Relaxed structures from a DFT study of N on O's site in amorphous InGaZnO4 of low density (4.75 g/cm³)

They can include metastable forms and reference structures, such as a clean host or a free molecule. Learned potentials proposed many of the starting structures, and made any amorphous part.

A periodic cell (Ga24In24NO95Zn24, charge -1), relaxed in HSE06:
168
Lattice="13.9184 0 0 0 13.9184 0 0 0 13.9184" pbc="T T T"
O 6.374 2.172 0.078
N 1.821 6.251 0.273
In 0.365 4.501 0.433
Ga 10.348 10.765 0.451
O 12.226 11.54 0.47
O 9.794 12.589 0.542
O 5.88 11.843 0.587
O 0.63 0.284 0.658
O 13.289 8.708 0.692
In 0.346 10.519 0.798
In 6.065 0.148 0.938
O 11.528 0.775 1.014
O 9.052 2.697 1.001
O 6.575 5.125 1.141
O 10.388 7.138 1.31
In 7.054 10.391 1.345
O 12.975 3.005 1.402
Ga 13.273 1.215 1.589
Zn 7.315 3.359 1.57
In 0.701 7.361 1.745
O 4.568 7.757 1.673
In 10.895 2.888 1.848
O 13.385 5.727 1.803
O 7.409 8.468 1.887
O 2.45 12.409 1.922
Zn 9.784 0.014 1.966
O 1.942 9.203 2.127
O 10.356 10.105 2.203
O 7.775 0.344 2.279
Zn 11.668 6.028 2.347
In 6.293 6.731 2.406
Zn 11.999 11.47 2.442
O 13.86 11.134 2.745
In 9.296 8.046 2.774
Ga 3.616 8.811 2.784
O 5.294 13.328 2.914
O 7.829 11.47 2.988
Ga 3.882 12.197 3.026
O 10.777 4.47 3.143
O 10.703 12.589 3.25
O 13.485 0.612 3.299
O 4.59 10.447 3.297
O 10.352 1.425 3.465
O 7.297 3.234 3.498
In 0.854 12.912 3.5
Ga 7.026 13.033 3.493
O 8.246 6.257 3.579
O 0.037 7.913 3.744
Zn 0.799 9.639 3.721
Ga 9.517 11.076 3.714
O 5.475 5.739 4.049
O 10.911 7.016 4.038
In 8.43 1.702 4.182
Ga 9.829 5.511 4.274
O 9.054 9.317 4.344
In 11.784 0 4.504
O 3.626 8.191 4.528
O 2.74 12.668 4.488
Zn 12.329 8.089 4.669
In 7.103 4.723 4.908
Ga 5.258 9.921 5.009
O 7.531 13.901 4.985
O 13.371 12.609 5.069
O 6.319 8.416 5.304
O 1.326 10.256 5.478
O 9.907 11.475 5.474
O 6.804 10.875 5.636
Ga 7.896 9.297 5.739
O 9.121 4.792 5.783
In 5.025 6.79 5.752
O 12.139 9.527 5.883
Ga 2.632 11.56 5.912
O 7.72 2.402 6.143
Zn 13.409 11.038 6.149
O 3.997 10.375 6.23
O 10.829 0.387 6.269
In 2.555 8.685 6.291
Ga 10.602 10.171 6.582
O 6.383 5.511 6.734
Zn 9.732 12.826 6.847
In 6.866 0.659 6.886
O 5.353 13.011 7.02
O 9.094 9.201 7.127
O 3.723 7.281 7.216
Ga 6.703 11.765 7.246
In 8.854 3.572 7.404
O 2.286 12.146 7.59
O 8.021 13.001 7.648
Zn 11.281 1.133 7.919
O 13.633 11.204 8.027
O 10.607 11.36 8.08
Zn 3.832 13.104 8.076
O 1.937 9.087 8.224
O 10.267 2.606 8.431
O 6.965 10.502 8.554
Ga 1.371 10.784 8.608
O 6.094 1.28 8.677
Zn 6.422 5.488 8.658
Zn 8.939 10.335 8.778
Zn 3.579 8.229 9.004
Zn 12.297 12.143 9.031
O 7.743 3.828 9.13
O 12.252 0.224 9.241
O 5.102 4.199 9.376
Ga 6.251 2.827 9.621
O 3.622 13.871 9.778
O 4.28 9.848 9.932
Zn 5.653 0.043 10.121
O 4.461 6.934 10.132
Ga 5.954 10.491 10.083
O 0.568 2.084 10.249
O 7.165 6.575 10.161
Zn 9.863 2.968 10.299
Zn 2.363 1.308 10.353
O 1.725 11.062 10.382
Ga 12.756 1.417 10.54
O 9.513 9.956 10.55
O 9.967 4.985 10.621
O 12.536 11.208 10.746
In 3.925 4.994 10.832
O 1.958 5.592 10.848
O 6.101 12.204 10.754
O 11.792 2.924 10.898
Zn 2.721 12.586 10.953
O 5.937 1.792 11.229
O 3.117 2.891 11.154
Ga 8.402 5.701 11.172
Ga 5.839 7.525 11.152
In 1.101 3.776 11.342
O 6.626 9.214 11.316
Ga 10.899 10.86 11.335
Zn 3.245 9.979 11.625
Zn 0.25 10.591 11.563
In 11.721 4.863 11.748
O 8.933 2.084 11.817
O 13.847 8.643 11.846
O 10.293 12.503 11.894
O 1.987 0.183 12.061
In 8.56 9.046 12.12
O 12.93 0.553 12.193
O 13.664 5.058 12.32
In 1.282 7.055 12.252
O 7.584 4.54 12.362
O 3.728 11.757 12.426
Ga 7.338 1.567 12.467
O 11.571 6.946 12.493
O 8.75 7.056 12.523
O 2.903 8.371 12.497
Zn 5.605 12.163 12.626
O 4.631 4.337 12.742
In 4.378 2.283 12.79
Ga 0.629 1.082 12.923
O 5.534 6.901 12.861
O 10.93 9.677 12.881
Zn 8.635 12.552 12.901
O 7.14 13.696 12.943
Ga 12.421 8.459 12.985
O 1.121 2.827 13.238
Zn 9.126 3.49 13.176
O 1.119 11.44 13.161
Ga 6.149 5.22 13.304
In 11.618 13.317 13.351
O 10.588 4.678 13.542
Ga 10.163 6.481 13.589
O 8.482 10.457 13.649
In 2.564 12.938 13.825
O 4.182 0.506 13.885
Zn 3.676 7.211 13.897
